Relaxed structures from a DFT study of the reaction CH3CH2OH* → CH3CHOH* + H* on Mo(110) precovered with 1.8 CH2CHCHCH2 per nm²

They can include metastable forms and reference structures, such as a clean host or a free molecule. Learned potentials proposed many of the starting structures, and made any amorphous part.

A slab (C8H12Mo64), relaxed in rev-vdW-DF2 with the first 32 atoms held:
84
Lattice="10.9074 0 0 -3.6358 10.2836 0 0 0 25" pbc="T T F"
Mo 0 0 6
Mo 2.727 0 6
Mo 5.454 0 6
Mo 8.181 0 6
Mo -0.909 2.571 6
Mo 1.818 2.571 6
Mo 4.545 2.571 6
Mo 7.272 2.571 6
Mo -1.818 5.142 6
Mo 0.909 5.142 6
Mo 3.636 5.142 6
Mo 6.363 5.142 6
Mo -2.727 7.713 6
Mo 0 7.713 6
Mo 2.727 7.713 6
Mo 5.454 7.713 6
Mo 0.909 1.285 8.226
Mo 3.636 1.285 8.226
Mo 6.363 1.285 8.226
Mo 9.089 1.285 8.226
Mo 0 3.856 8.226
Mo 2.727 3.856 8.226
Mo 5.454 3.856 8.226
Mo 8.181 3.856 8.226
Mo -0.909 6.427 8.226
Mo 1.818 6.427 8.226
Mo 4.545 6.427 8.226
Mo 7.272 6.427 8.226
Mo -1.818 8.998 8.226
Mo 0.909 8.998 8.226
Mo 3.636 8.998 8.226
Mo 6.363 8.998 8.226
Mo 5.462 0.019 10.421
Mo -1.816 5.136 10.438
Mo 0.924 5.174 10.444
Mo 4.545 10.248 10.435
Mo 2.736 0.003 10.494
Mo -0.909 2.583 10.452
Mo 1.814 2.577 10.462
Mo 4.548 2.586 10.468
Mo 7.272 2.555 10.456
Mo 6.372 5.133 10.485
Mo 3.617 5.154 10.481
Mo 0.009 7.699 10.478
Mo 2.731 7.735 10.477
Mo 5.463 7.701 10.451
Mo 8.179 7.705 10.467
Mo -3.618 10.271 10.463
Mo 9.142 1.186 12.541
Mo 3.586 1.315 12.641
Mo 6.407 1.293 12.581
Mo -0.004 3.767 12.603
Mo 2.748 3.847 12.607
Mo 5.429 3.884 12.642
Mo -0.943 6.373 12.578
Mo 4.545 6.428 12.607
Mo 7.251 6.435 12.619
Mo 3.688 8.972 12.581
Mo 6.4 8.972 12.626
Mo 0.957 1.299 12.718
Mo 8.154 3.821 12.698
Mo -1.834 9.026 12.662
Mo 0.936 9.029 12.679
Mo 1.756 6.433 12.754
C 9.264 2.553 14.412
C 6.822 2.955 14.422
H 8.944 1.435 14.499
H 6.685 1.835 14.616
C -0.174 2.712 14.587
C 0.386 6.422 14.582
C -0.05 8.921 14.594
C 0.531 10.27 14.582
H -0.744 6.328 14.681
H 3.411 0.79 14.788
C 8.174 3.4 14.841
C 0.861 7.79 14.767
H -1.14 8.787 14.836
H 0.298 1.733 14.875
H 6.002 3.496 14.946
H 5.076 0.14 15.177
H 0.831 5.651 15.223
H 0.178 3.457 15.322
H 1.744 7.951 15.395
H 8.304 4.208 15.565
